Relaxed structures: I4/mcm Mo5Si3(110) on Fm-3m BaF2(110)

3 cells of Mo5Si3(110) on 4 of BaF2(110), with [1-11] along [1-1-2]; the film is strained by +4.3% and +2.7% in the plane and −2.3% along its normal. The learned potential PET-MAD placed the film on the substrate, for up to three pairs of terminations. DFT then relaxed up to 6 Å on each side of the interface, with the rest of the substrate held and the rest of the film rigid, and the same atoms of each slab alone.

The interface (36 Ba, 72 F, 60 Mo and 36 Si atoms), relaxed in r2SCAN+rVV10:
204
Lattice="4.3524 6.1552 0 -13.0572 6.1552 0 0 0 46.08" pbc="T T F"
F -2.176 1.424 6.822
F -6.527 4.73 6.812
F -2.175 4.73 6.812
F 2.177 4.73 6.812
F -10.881 7.579 6.822
F -6.528 7.579 6.822
F -2.176 7.579 6.822
F -6.527 10.885 6.812
Ba -0.001 0 6.9
Ba -8.706 6.155 6.9
Ba -4.354 6.155 6.9
Ba -0.001 6.155 6.9
Ba -6.531 3.079 8.877
Ba -2.179 3.079 8.877
Ba 2.174 3.079 8.877
Ba -6.531 9.234 8.877
F 0 1.529 8.957
F -8.706 4.629 8.956
F -4.354 4.629 8.956
F -0.001 4.629 8.956
F -8.705 7.684 8.957
F -4.352 7.684 8.957
F 0 7.684 8.957
F -8.706 10.784 8.956
F -2.177 1.545 11.119
F -6.528 4.61 11.119
F -2.175 4.61 11.119
F 2.177 4.61 11.119
F -10.882 7.7 11.119
F -6.53 7.7 11.119
F -2.177 7.7 11.119
F -6.528 10.765 11.119
Ba -0.002 0 11.151
Ba -8.707 6.156 11.151
Ba -4.354 6.156 11.151
Ba -0.002 6.156 11.151
F 0 1.539 13.317
Ba -6.529 3.078 13.317
Ba -2.176 3.078 13.317
Ba 2.176 3.078 13.317
F -8.705 4.616 13.317
F -4.352 4.616 13.317
F 0 4.616 13.317
F -8.705 7.694 13.317
F -4.352 7.694 13.317
F 0 7.694 13.317
Ba -6.529 9.233 13.317
F -8.705 10.772 13.317
Ba 0 0 15.493
F -2.176 1.539 15.493
F -6.529 4.616 15.493
F -2.176 4.616 15.493
F 2.176 4.616 15.493
Ba -8.705 6.155 15.493
Ba -4.352 6.155 15.493
Ba 0 6.155 15.493
F -10.881 7.694 15.493
F -6.529 7.694 15.493
F -2.176 7.694 15.493
F -6.529 10.772 15.493
F 0 1.539 17.67
Ba -6.529 3.078 17.67
Ba -2.176 3.078 17.67
Ba 2.176 3.078 17.67
F -8.705 4.616 17.67
F -4.352 4.616 17.67
F 0 4.616 17.67
F -8.705 7.694 17.67
F -4.352 7.694 17.67
F 0 7.694 17.67
Ba -6.529 9.233 17.67
F -8.705 10.772 17.67
F -6.477 4.677 19.798
Ba 0.017 6.133 19.801
Ba -8.698 6.184 19.789
F -10.927 7.68 19.826
F -6.543 10.798 19.807
F -2.168 1.55 19.873
F 2.141 4.525 19.905
F -2.17 4.602 19.907
Ba -4.334 6.215 19.894
F -2.139 7.725 19.85
F -6.509 7.762 19.868
Ba -8.728 12.27 19.905
F -8.68 7.79 21.842
F 0.013 7.804 21.83
F -8.597 4.628 21.881
F -4.328 7.849 21.925
Ba -6.481 3.188 21.976
F 0.04 4.508 22.026
Ba -10.906 8.976 22.032
Ba -6.512 9.375 22.041
F -0.075 1.527 22.071
Ba -2.188 3.047 22.078
F -8.939 10.696 22.062
F -4.285 4.753 22.217
F -10.98 6.098 22.888
F -6.608 7.481 23.683
F -2.138 7.582 23.723
F 2.158 7.182 23.764
Ba -8.648 6.162 23.911
Ba -0.124 6.22 23.875
Ba -8.794 12.059 24.219
Ba -4.378 6.545 24.273
F -4.821 9.411 24.726
F -6.435 4.865 24.75
F -2.203 4.883 24.842
F -9.171 9.389 24.767
Si 0.875 4.05 26.761
Mo -6.901 4.662 26.813
Si -2.002 8.089 26.838
Mo -9.654 8.945 26.751
Mo -4.432 9.555 26.761
Mo -1.691 5.28 26.865
Si -9.357 6.124 26.939
Mo -11.638 7.58 27.029
Mo 0.309 6.68 27.073
Mo -1.086 2.655 27.911
Mo -4.348 3.371 27.92
Mo 2.863 5.42 27.918
Mo -4.052 6.758 27.926
Mo -7.28 7.499 27.901
Mo -7.005 10.867 27.909
Si -5.916 5.365 29.014
Si -5.415 8.89 29.001
Si 0.354 0.608 29.088
Si -2.482 4.723 29.112
Si 1.401 7.491 29.103
Si -8.848 9.485 29.06
Mo 1.571 3.027 29.184
Mo -8.565 5.089 29.22
Mo 0.168 5.077 29.198
Mo -10.018 7.12 29.23
Mo -1.319 7.123 29.219
Mo -2.761 9.146 29.2
Mo -1.167 2.618 30.437
Mo -4.339 3.419 30.39
Mo 2.914 5.467 30.427
Mo -4.098 6.696 30.387
Mo -7.224 7.556 30.365
Mo -6.997 10.811 30.38
Si 0.876 4.035 31.417
Mo -6.644 4.933 31.449
Si -9.269 6.069 31.428
Mo -11.914 7.292 31.447
Si -2.062 8.183 31.423
Mo -4.688 9.311 31.449
Mo -1.788 5.244 31.483
Mo 0.598 6.942 31.451
Mo -9.528 9.005 31.466
Si -1.309 0.967 32.457
Si -2.761 3.017 32.46
Si -4.211 5.07 32.457
Si -5.663 7.121 32.46
Si -7.113 9.174 32.457
Si -8.564 11.224 32.46
Mo -5.214 2.825 33.44
Mo -0.308 3.209 33.437
Mo 2.04 4.877 33.44
Mo -10.464 5.26 33.437
Mo -8.116 6.929 33.44
Mo -3.21 7.312 33.437
Si -7.837 4.044 33.543
Si -0.583 6.096 33.543
Si -10.738 8.147 33.543
Mo 0.281 0.551 34.466
Mo -2.898 1.379 34.468
Mo -2.62 4.655 34.466
Mo -5.799 5.483 34.468
Mo -5.522 8.758 34.466
Mo -8.701 9.586 34.468
Si -1.072 2.664 35.787
Mo 1.594 3.018 35.765
Si -4.439 3.365 35.788
Mo -8.561 5.069 35.765
Mo 0.143 5.068 35.764
Si 2.815 5.417 35.788
Si -3.973 6.767 35.787
Mo -10.013 7.12 35.764
Mo -1.308 7.121 35.765
Si -7.34 7.468 35.788
Mo -2.759 9.171 35.764
Si -6.875 10.871 35.787
Mo 0.339 0.59 37.133
Mo -2.563 4.693 37.133
Mo -5.849 5.444 37.131
Mo 1.405 7.496 37.131
Mo -5.464 8.797 37.133
Mo -8.751 9.548 37.131
Mo -5.243 2.794 38.098
Mo -0.257 3.24 38.096
Si -7.831 4.04 38.086
Mo 2.011 4.845 38.098
Mo -10.413 5.292 38.096
Si -0.577 6.091 38.086
Mo -8.145 6.897 38.098
Mo -3.159 7.344 38.096
Si -10.732 8.143 38.086
Si -1.306 0.965 39.048
Si -2.75 3.019 39.045
Si -4.207 5.068 39.048
Si -5.652 7.123 39.045
Si -7.109 9.172 39.048
Si -8.553 11.226 39.045

The strained slab of I4/mcm Mo5Si3(110) alone (60 Mo and 36 Si atoms), relaxed in r2SCAN+rVV10:
96
Lattice="4.3524 6.1552 0 -13.0572 6.1552 0 0 0 25.6" pbc="T T F"
Si 0.937 4.235 6.638
Si -9.219 6.287 6.637
Si -1.965 8.338 6.637
Mo -6.797 4.918 6.84
Mo -1.489 5.602 6.84
Mo 0.457 6.97 6.84
Mo -11.645 7.653 6.84
Mo -9.698 9.022 6.84
Mo -4.391 9.705 6.84
Mo -1.064 2.869 7.79
Mo -4.316 3.55 7.79
Mo 2.938 5.603 7.79
Mo -3.965 6.973 7.79
Mo -7.218 7.654 7.79
Mo -6.867 11.076 7.79
Si 0.429 0.817 8.97
Si -2.909 1.5 8.969
Si -2.473 4.92 8.97
Si -5.81 5.604 8.969
Si -5.374 9.023 8.97
Si -8.712 9.707 8.969
Mo 1.644 3.21 9.059
Mo -8.512 5.262 9.059
Mo 0.228 5.261 9.059
Mo -9.928 7.313 9.059
Mo -1.258 7.314 9.059
Mo -2.674 9.364 9.059
Mo -1.117 2.803 10.293
Mo -4.266 3.616 10.293
Mo 2.988 5.668 10.293
Mo -4.019 6.906 10.293
Mo -7.167 7.72 10.293
Mo -6.92 11.01 10.293
Si 0.935 4.236 11.291
Mo -6.578 5.087 11.337
Mo -1.707 5.435 11.338
Si -9.22 6.288 11.291
Mo 0.676 7.139 11.337
Mo -11.863 7.487 11.338
Si -1.966 8.339 11.291
Mo -9.479 9.191 11.337
Mo -4.609 9.538 11.338
Si -1.241 1.158 12.341
Si -2.693 3.209 12.344
Si -4.143 5.262 12.341
Si -5.595 7.313 12.344
Si -7.045 9.365 12.341
Si -8.496 11.416 12.344
Mo -5.146 3.017 13.323
Mo -0.24 3.4 13.32
Mo 2.108 5.069 13.323
Mo -10.396 5.452 13.32
Mo -8.047 7.12 13.323
Mo -3.142 7.504 13.32
Si -7.769 4.236 13.427
Si -0.515 6.287 13.427
Si -10.67 8.339 13.427
Mo 0.349 0.743 14.35
Mo -2.552 4.846 14.35
Mo -5.454 8.95 14.35
Mo -2.829 1.571 14.352
Mo -5.731 5.675 14.352
Mo -8.633 9.778 14.352
Mo 1.662 3.209 15.649
Mo -8.493 5.261 15.649
Mo 0.211 5.26 15.647
Mo -9.945 7.311 15.647
Mo -1.24 7.313 15.649
Mo -2.691 9.363 15.647
Si -1.004 2.855 15.671
Si -4.37 3.557 15.672
Si 2.883 5.608 15.672
Si -3.905 6.959 15.671
Si -7.272 7.66 15.672
Si -6.807 11.062 15.671
Mo 0.407 0.781 17.017
Mo -2.879 1.533 17.015
Mo -2.494 4.885 17.017
Mo -5.781 5.636 17.015
Mo -5.396 8.988 17.017
Mo -8.683 9.739 17.015
Mo -5.175 2.985 17.982
Mo -0.189 3.432 17.979
Si -7.763 4.231 17.97
Mo 2.079 5.037 17.982
Mo -10.345 5.483 17.979
Si -0.508 6.283 17.97
Mo -8.077 7.089 17.982
Mo -3.09 7.535 17.979
Si -10.664 8.335 17.97
Si -1.238 1.156 18.931
Si -2.682 3.211 18.929
Si -4.139 5.26 18.931
Si -5.584 7.314 18.929
Si -7.041 9.363 18.931
Si -8.485 11.418 18.929

The interface (36 Ba, 72 F, 60 Mo and 36 Si atoms), relaxed in r2SCAN+rVV10:
204
Lattice="4.3524 6.1552 0 -13.0572 6.1552 0 0 0 46.08" pbc="T T F"
F -2.176 1.424 6.839
F -6.527 4.73 6.828
F -2.175 4.73 6.828
F 2.177 4.73 6.828
F -10.881 7.579 6.839
F -6.528 7.579 6.839
F -2.176 7.579 6.839
F -6.527 10.885 6.828
Ba -0.001 0 6.916
Ba -8.706 6.155 6.916
Ba -4.354 6.155 6.916
Ba -0.001 6.155 6.916
Ba -6.531 3.079 8.894
Ba -2.179 3.079 8.894
Ba 2.174 3.079 8.894
Ba -6.531 9.234 8.894
F 0 1.529 8.973
F -8.706 4.629 8.972
F -4.354 4.629 8.972
F -0.001 4.629 8.972
F -8.705 7.684 8.973
F -4.352 7.684 8.973
F 0 7.684 8.973
F -8.706 10.784 8.972
F -2.177 1.545 11.136
F -6.528 4.61 11.136
F -2.175 4.61 11.136
F 2.177 4.61 11.136
F -10.882 7.7 11.136
F -6.53 7.7 11.136
F -2.177 7.7 11.136
F -6.528 10.765 11.136
Ba -0.002 0 11.168
Ba -8.707 6.156 11.168
Ba -4.354 6.156 11.168
Ba -0.002 6.156 11.168
F 0 1.539 13.334
Ba -6.529 3.078 13.334
Ba -2.176 3.078 13.334
Ba 2.176 3.078 13.334
F -8.705 4.616 13.334
F -4.352 4.616 13.334
F 0 4.616 13.334
F -8.705 7.694 13.334
F -4.352 7.694 13.334
F 0 7.694 13.334
Ba -6.529 9.233 13.334
F -8.705 10.772 13.334
Ba 0 0 15.51
F -2.176 1.539 15.51
F -6.529 4.616 15.51
F -2.176 4.616 15.51
F 2.176 4.616 15.51
Ba -8.705 6.155 15.51
Ba -4.352 6.155 15.51
Ba 0 6.155 15.51
F -10.881 7.694 15.51
F -6.529 7.694 15.51
F -2.176 7.694 15.51
F -6.529 10.772 15.51
F 0 1.539 17.686
Ba -6.529 3.078 17.686
Ba -2.176 3.078 17.686
Ba 2.176 3.078 17.686
F -8.705 4.616 17.686
F -4.352 4.616 17.686
F 0 4.616 17.686
F -8.705 7.694 17.686
F -4.352 7.694 17.686
F 0 7.694 17.686
Ba -6.529 9.233 17.686
F -8.705 10.772 17.686
F -2.172 4.633 19.839
F -10.883 7.695 19.849
F -6.524 10.793 19.83
Ba -0.002 0.004 19.858
F -2.179 1.565 19.866
F -6.533 4.609 19.899
F 2.167 4.613 19.89
Ba -8.704 6.167 19.89
Ba -4.352 6.157 19.861
Ba -0.002 6.169 19.892
F -6.525 7.716 19.861
F -2.177 7.696 19.859
F -0.076 1.582 21.973
Ba -2.166 3.114 22.004
F -4.416 7.74 21.972
F -8.63 7.757 22.007
F 0.073 7.751 22.023
Ba -6.516 9.272 21.988
F -4.299 4.64 22.093
F -8.768 4.679 22.139
F -0.072 4.686 22.147
Ba -10.895 9.201 22.072
Ba -2.187 9.2 22.095
F -8.65 10.789 22.072
F -10.882 7.063 23.548
F -2.175 7.11 23.652
F -6.562 4.723 24.045
F 2.171 4.729 24.003
F -2.149 1.613 24.087
Ba -4.516 6.233 24.14
Ba 4.216 6.218 24.132
F -6.529 7.767 24.058
Ba -8.576 6.292 24.242
Ba 0.153 6.284 24.258
F -1.917 4.742 25.343
F -6.343 10.912 25.322
Si -1.792 4.803 27.04
Si -6.159 10.956 27.018
Si -0.197 2.809 27.051
Si -3.254 6.91 27.135
Si -11.839 6.986 27.137
Si -4.684 8.891 27.069
Si -6.821 5.874 27.931
Si 0.437 7.931 27.919
Si -9.735 9.969 27.925
Mo -4.332 4.636 28.022
Mo 0.82 5.079 27.997
Mo 2.968 6.654 28.006
Mo -9.37 7.141 28.011
Mo -7.218 8.644 28.015
Mo -2.117 9.195 27.998
Mo -1.938 3.128 28.915
Mo -8.806 4.503 28.913
Mo -1.526 6.54 28.923
Mo -7.756 11.333 28.926
Mo 1.339 2.442 29.036
Mo -4.849 7.286 29.035
Si -0.553 1.073 30.284
Mo -4.643 2.766 30.295
Si -0.058 4.53 30.274
Mo 2.622 4.83 30.287
Mo -6.114 4.87 30.288
Si -3.429 5.155 30.277
Si -10.191 6.524 30.285
Mo -7.507 6.904 30.299
Mo 1.147 6.924 30.297
Si -2.94 8.629 30.28
Mo -9.046 8.945 30.294
Si -6.363 9.327 30.28
Mo 1.251 2.369 31.606
Mo -1.858 3.226 31.573
Mo -8.886 4.429 31.58
Mo -1.638 6.461 31.566
Mo -4.748 7.325 31.605
Mo -7.666 11.418 31.586
Si -6.827 5.872 32.531
Si 0.427 7.924 32.531
Si -9.729 9.976 32.531
Mo -4.2 4.652 32.634
Mo 0.704 5.04 32.635
Mo 3.054 6.703 32.634
Mo -9.452 7.092 32.635
Mo -7.102 8.755 32.634
Mo -2.198 9.144 32.635
Si -0.3 2.794 33.613
Si -1.75 4.846 33.611
Si -11.905 6.898 33.611
Si -3.201 6.897 33.613
Si -4.651 8.95 33.611
Si -6.103 11.001 33.613
Mo -2.738 2.607 34.601
Mo -8.013 5.033 34.6
Mo -5.639 6.711 34.601
Mo -0.759 7.085 34.6
Mo -10.914 9.136 34.6
Mo -8.541 10.814 34.601
Si -5.377 3.823 34.655
Si 1.877 5.875 34.655
Si -8.278 7.927 34.655
Mo -0.447 1.145 35.645
Mo -0.144 4.441 35.641
Mo -3.349 5.249 35.645
Mo -10.3 6.493 35.641
Mo -3.046 8.545 35.641
Mo -6.25 9.352 35.645
Mo -4.652 2.8 36.898
Mo -6.095 4.841 36.901
Mo 2.601 4.851 36.898
Mo -7.554 6.903 36.898
Mo 1.159 6.893 36.901
Mo -8.996 8.945 36.901
Si 1.37 2.431 36.957
Si -1.96 3.158 36.955
Si -8.786 4.482 36.957
Si -1.532 6.534 36.957
Si -4.862 7.261 36.955
Si -7.763 11.365 36.955
Mo -0.534 1.078 38.176
Mo -0.049 4.507 38.176
Mo -3.436 5.181 38.176
Mo -10.204 6.559 38.176
Mo -2.95 8.61 38.176
Mo -6.337 9.285 38.176
Mo -2.951 2.443 39.08
Mo -7.788 5.183 39.085
Mo -5.853 6.546 39.08
Mo -0.534 7.234 39.085
Mo -10.69 9.286 39.085
Mo -8.755 10.65 39.08
Si -5.367 3.813 39.285
Si 1.887 5.865 39.285
Si -8.269 7.917 39.285

The strained slab of I4/mcm Mo5Si3(110) alone (60 Mo and 36 Si atoms), relaxed in r2SCAN+rVV10:
96
Lattice="4.3524 6.1552 0 -13.0572 6.1552 0 0 0 25.6" pbc="T T F"
Si -0.298 2.819 6.698
Si -1.748 4.871 6.728
Si -11.903 6.923 6.728
Si -3.2 6.923 6.698
Si -4.649 8.974 6.728
Si -6.101 11.026 6.698
Mo -6.472 3.051 7.64
Mo -4.277 4.64 7.639
Mo 0.782 5.103 7.64
Si -6.826 5.896 7.572
Mo 2.976 6.691 7.639
Mo -9.373 7.155 7.64
Si 0.427 7.948 7.572
Mo -7.179 8.743 7.639
Si -9.728 10 7.572
Mo 1.339 2.467 8.624
Mo -1.935 3.172 8.625
Mo -8.816 4.519 8.624
Mo -1.562 6.57 8.624
Mo -4.837 7.275 8.625
Mo -7.738 11.379 8.625
Si -0.56 1.099 9.922
Mo -4.626 2.805 9.938
Si -0.037 4.538 9.923
Mo -6.127 4.883 9.938
Mo 2.628 4.857 9.938
Si -3.461 5.202 9.922
Si -10.193 6.59 9.923
Mo -7.528 6.909 9.938
Mo 1.127 6.935 9.938
Si -2.939 8.642 9.923
Mo -9.028 8.987 9.938
Si -6.363 9.306 9.922
Mo 1.257 2.393 11.231
Mo -1.855 3.244 11.23
Mo -8.898 4.444 11.231
Mo -1.645 6.496 11.231
Mo -4.757 7.348 11.23
Mo -7.658 11.452 11.23
Si -6.828 5.896 12.177
Si 0.426 7.948 12.177
Si -9.73 10 12.177
Mo -4.201 4.676 12.279
Mo 0.703 5.065 12.281
Mo 3.052 6.728 12.279
Mo -9.453 7.116 12.281
Mo -7.103 8.779 12.279
Mo -2.199 9.168 12.281
Si -0.301 2.818 13.259
Si -1.751 4.871 13.256
Si -11.906 6.922 13.256
Si -3.202 6.922 13.259
Si -4.652 8.974 13.256
Si -6.104 11.025 13.259
Mo -2.739 2.632 14.247
Mo -8.014 5.057 14.246
Mo -5.64 6.735 14.247
Mo -0.76 7.109 14.246
Mo -10.915 9.161 14.246
Mo -8.542 10.839 14.247
Si -5.378 3.847 14.301
Si 1.876 5.899 14.301
Si -8.279 7.951 14.301
Mo -0.448 1.169 15.291
Mo -0.145 4.465 15.287
Mo -3.35 5.273 15.291
Mo -10.301 6.517 15.287
Mo -3.047 8.569 15.287
Mo -6.251 9.376 15.291
Mo -4.654 2.824 16.544
Mo -6.096 4.866 16.547
Mo 2.6 4.876 16.544
Mo -7.555 6.927 16.544
Mo 1.158 6.918 16.547
Mo -8.998 8.969 16.547
Si 1.369 2.455 16.603
Si -1.961 3.182 16.601
Si -8.787 4.507 16.603
Si -1.533 6.558 16.603
Si -4.863 7.286 16.601
Si -7.765 11.389 16.601
Mo -0.535 1.102 17.821
Mo -0.05 4.531 17.822
Mo -3.437 5.206 17.821
Mo -10.205 6.583 17.822
Mo -2.951 8.635 17.822
Mo -6.338 9.309 17.821
Mo -2.952 2.467 18.726
Mo -7.789 5.207 18.731
Mo -5.854 6.571 18.726
Mo -0.535 7.259 18.731
Mo -10.691 9.31 18.731
Mo -8.756 10.674 18.726
Si -5.369 3.838 18.931
Si 1.885 5.889 18.931
Si -8.27 7.941 18.931

The interface (36 Ba, 72 F, 60 Mo and 36 Si atoms), relaxed in r2SCAN+rVV10:
204
Lattice="4.3524 6.1552 0 -13.0572 6.1552 0 0 0 46.08" pbc="T T F"
F -2.176 1.424 6.785
F -6.527 4.73 6.774
F -2.175 4.73 6.774
F 2.177 4.73 6.774
F -10.881 7.579 6.785
F -6.528 7.579 6.785
F -2.176 7.579 6.785
F -6.527 10.885 6.774
Ba -0.001 0 6.862
Ba -8.706 6.155 6.862
Ba -4.354 6.155 6.862
Ba -0.001 6.155 6.862
Ba -6.531 3.079 8.839
Ba -2.179 3.079 8.839
Ba 2.174 3.079 8.839
Ba -6.531 9.234 8.839
F 0 1.529 8.919
F -8.706 4.629 8.918
F -4.354 4.629 8.918
F -0.001 4.629 8.918
F -8.705 7.684 8.919
F -4.352 7.684 8.919
F 0 7.684 8.919
F -8.706 10.784 8.918
Ba -0.002 0 11.113
F -2.177 1.545 11.081
F -6.528 4.61 11.081
F -2.175 4.61 11.081
F 2.177 4.61 11.081
Ba -8.707 6.156 11.113
Ba -4.354 6.156 11.113
Ba -0.002 6.156 11.113
F -10.882 7.7 11.081
F -6.53 7.7 11.081
F -2.177 7.7 11.081
F -6.528 10.765 11.081
F 0 1.539 13.279
Ba -6.529 3.078 13.279
Ba -2.176 3.078 13.279
Ba 2.176 3.078 13.279
F -8.705 4.616 13.279
F -4.352 4.616 13.279
F 0 4.616 13.279
F -8.705 7.694 13.279
F -4.352 7.694 13.279
F 0 7.694 13.279
Ba -6.529 9.233 13.279
F -8.705 10.772 13.279
Ba 0 0 15.456
F -2.176 1.539 15.456
F -6.529 4.616 15.456
F -2.176 4.616 15.456
F 2.176 4.616 15.456
Ba -8.705 6.155 15.456
Ba -4.352 6.155 15.456
Ba 0 6.155 15.456
F -10.881 7.694 15.456
F -6.529 7.694 15.456
F -2.176 7.694 15.456
F -6.529 10.772 15.456
F 0 1.539 17.632
Ba -6.529 3.078 17.632
Ba -2.176 3.078 17.632
Ba 2.176 3.078 17.632
F -8.705 4.616 17.632
F -4.352 4.616 17.632
F 0 4.616 17.632
F -8.705 7.694 17.632
F -4.352 7.694 17.632
F 0 7.694 17.632
Ba -6.529 9.233 17.632
F -8.705 10.772 17.632
Ba -0.011 0.039 19.773
F -2.179 1.582 19.845
F -6.517 4.581 19.824
F -2.142 4.621 19.845
F 2.16 4.646 19.79
Ba -8.715 6.108 19.78
F -10.847 7.722 19.819
F -6.548 7.652 19.763
F -2.214 7.683 19.814
F -6.594 10.748 19.812
Ba -4.363 6.13 19.869
Ba -0.001 6.186 19.854
F 0.09 1.679 21.847
F -8.821 4.455 21.836
Ba -6.643 9.162 21.944
F -8.716 7.593 21.956
F 0.016 7.764 21.971
Ba -2.221 9.176 22.004
Ba -10.817 9.284 21.962
F -8.781 10.869 21.962
Ba -2.139 3.109 22.07
F -4.266 4.578 22.056
F -4.579 7.614 22.127
F 0.081 4.686 22.19
F -6.599 5.041 23.605
F -2.244 7.104 23.563
F -2.131 1.199 23.718
F -6.697 10.764 23.886
Ba -8.918 5.894 24.004
Ba -12.857 6.396 23.985
F -10.73 7.734 23.968
Ba -0.008 6.312 24.233
Ba -4.367 5.978 24.258
F 2.448 4.888 24.838
F -7.157 7.811 24.757
F -2.078 4.156 24.887
Si -4.657 3.383 26.509
Si 2.644 5.318 26.508
Si -7.368 7.664 26.458
Mo -2.086 3.722 27.108
Si 0.554 2.375 27.214
Si -2.386 6.564 27.238
Si -5.327 10.649 27.231
Mo -2.702 9.375 27.322
Mo -9.938 7.247 27.373
Mo -4.909 7.873 27.44
Mo -7.904 11.931 27.404
Mo 0.141 5.167 27.479
Mo -1.601 1.125 28.134
Mo -4.46 5.228 28.233
Mo -7.552 5.808 28.185
Mo -0.276 7.788 28.261
Mo -7.387 9.311 28.273
Mo -10.443 9.843 28.294
Si -2.809 3.119 29.502
Mo -0.157 3.456 29.55
Si -6.295 3.829 29.564
Mo -10.302 5.516 29.585
Mo -1.689 5.489 29.557
Si 1.077 5.84 29.61
Si -5.799 7.168 29.599
Mo -11.899 7.497 29.573
Mo -3.051 7.58 29.572
Si -9.136 7.873 29.593
Mo -4.635 9.571 29.572
Si -8.691 11.271 29.605
Mo -4.436 5.083 30.829
Mo -0.313 7.96 30.835
Mo -1.527 1.022 30.851
Mo 2.556 3.808 30.89
Mo -7.588 5.872 30.858
Mo -7.334 9.203 30.877
Si 0.507 2.416 31.812
Si -2.38 6.513 31.806
Si -5.285 10.614 31.82
Mo -2.11 3.631 31.905
Mo 0.239 5.294 31.904
Mo -9.916 7.346 31.904
Mo -5.012 7.735 31.905
Mo -2.662 9.398 31.904
Mo -7.914 11.838 31.905
Si -4.564 3.437 32.881
Si -6.016 5.488 32.883
Si 2.69 5.489 32.881
Si -7.466 7.541 32.881
Si 1.238 7.54 32.883
Si -8.917 9.592 32.883
Mo -0.661 1.576 33.86
Mo 1.687 3.244 33.863
Mo -8.469 5.296 33.863
Mo -3.563 5.679 33.86
Mo -1.215 7.348 33.863
Mo -6.464 9.783 33.86
Si -0.936 4.463 33.966
Si -11.092 6.515 33.966
Si -3.838 8.566 33.966
Mo -2.973 3.022 34.904
Mo -6.152 3.851 34.908
Mo 1.102 5.902 34.908
Mo -5.875 7.126 34.904
Mo -9.053 7.954 34.908
Mo -8.776 11.229 34.904
Si -1.445 1.047 36.199
Mo -0.237 3.422 36.182
Si 2.481 3.771 36.197
Si -4.347 5.151 36.199
Mo -10.393 5.474 36.182
Mo -1.634 5.499 36.186
Si -7.675 5.823 36.197
Mo -3.139 7.526 36.182
Mo -11.79 7.55 36.186
Si -0.421 7.875 36.197
Si -7.248 9.254 36.199
Mo -4.535 9.602 36.186
Mo -3.014 3.189 37.561
Mo -6.103 3.681 37.556
Mo 1.15 5.732 37.556
Mo -5.915 7.293 37.561
Mo -9.005 7.784 37.556
Mo -8.817 11.396 37.561
Mo -0.609 1.642 38.435
Mo 1.656 3.173 38.432
Mo -8.5 5.224 38.432
Mo -3.51 5.746 38.435
Mo -1.246 7.276 38.432
Mo -6.412 9.849 38.435
Si -0.926 4.454 38.497
Si -11.081 6.506 38.497
Si -3.827 8.558 38.497
Si -6.004 5.482 39.253
Si 1.25 7.534 39.253
Si -8.906 9.586 39.253

The strained slab of I4/mcm Mo5Si3(110) alone (60 Mo and 36 Si atoms), relaxed in r2SCAN+rVV10:
96
Lattice="4.3524 6.1552 0 -13.0572 6.1552 0 0 0 25.92" pbc="T T F"
Si -4.644 3.432 6.592
Si 2.61 5.484 6.592
Si -7.545 7.536 6.592
Si 0.433 2.406 7.281
Si -2.469 6.51 7.281
Si -5.37 10.613 7.281
Mo -2.175 3.7 7.437
Mo 0.142 5.215 7.437
Mo -10.014 7.267 7.437
Mo -5.077 7.803 7.437
Mo -2.76 9.319 7.437
Mo -7.978 11.907 7.437
Mo -1.684 1.131 8.318
Mo 2.551 3.682 8.319
Mo -4.586 5.235 8.318
Mo -7.605 5.733 8.319
Mo -0.351 7.784 8.319
Mo -7.487 9.338 8.318
Mo -0.233 3.455 9.635
Mo -10.389 5.507 9.635
Mo -1.802 5.46 9.635
Mo -11.957 7.512 9.635
Mo -3.135 7.559 9.635
Mo -4.703 9.563 9.635
Si -2.958 3.097 9.661
Si -6.331 3.767 9.66
Si 0.923 5.819 9.66
Si -5.859 7.2 9.661
Si -9.233 7.871 9.66
Si -8.761 11.304 9.661
Mo -1.616 0.99 10.926
Mo 2.482 3.822 10.925
Mo -4.517 5.093 10.926
Mo -7.673 5.874 10.925
Mo -0.419 7.926 10.925
Mo -7.419 9.197 10.926
Si 0.433 2.405 11.885
Si -2.468 6.509 11.885
Si -5.37 10.613 11.885
Mo -2.192 3.626 11.98
Mo 0.157 5.289 11.979
Mo -9.998 7.341 11.979
Mo -5.094 7.73 11.98
Mo -2.744 9.392 11.979
Mo -7.996 11.833 11.98
Si -4.646 3.432 12.956
Si -6.098 5.483 12.958
Si 2.608 5.484 12.956
Si -7.548 7.536 12.956
Si 1.156 7.535 12.958
Si -8.999 9.587 12.958
Mo -0.743 1.571 13.935
Mo 1.605 3.239 13.938
Mo -8.551 5.291 13.938
Mo -3.645 5.674 13.935
Mo -1.297 7.343 13.938
Mo -6.546 9.778 13.935
Si -1.018 4.458 14.041
Si -11.174 6.51 14.041
Si -3.92 8.561 14.041
Mo -3.055 3.017 14.979
Mo -6.234 3.845 14.983
Mo 1.02 5.897 14.983
Mo -5.957 7.121 14.979
Mo -9.135 7.949 14.983
Mo -8.858 11.224 14.979
Si -1.527 1.042 16.273
Mo -0.319 3.417 16.257
Si 2.399 3.766 16.272
Si -4.429 5.145 16.273
Mo -10.475 5.469 16.257
Mo -1.716 5.493 16.261
Si -7.757 5.818 16.272
Mo -11.872 7.545 16.261
Mo -3.221 7.521 16.257
Si -0.503 7.87 16.272
Si -7.331 9.249 16.273
Mo -4.618 9.597 16.261
Mo -3.096 3.184 17.636
Mo -6.186 3.675 17.631
Mo 1.068 5.727 17.631
Mo -5.997 7.288 17.636
Mo -9.087 7.779 17.631
Mo -8.899 11.391 17.636
Mo -0.691 1.637 18.51
Mo 1.574 3.167 18.507
Mo -8.582 5.219 18.507
Mo -3.592 5.74 18.51
Mo -1.328 7.271 18.507
Mo -6.494 9.844 18.51
Si -1.008 4.449 18.572
Si -11.163 6.501 18.572
Si -3.909 8.553 18.572
Si -6.086 5.477 19.328
Si 1.168 7.529 19.328
Si -8.988 9.581 19.328
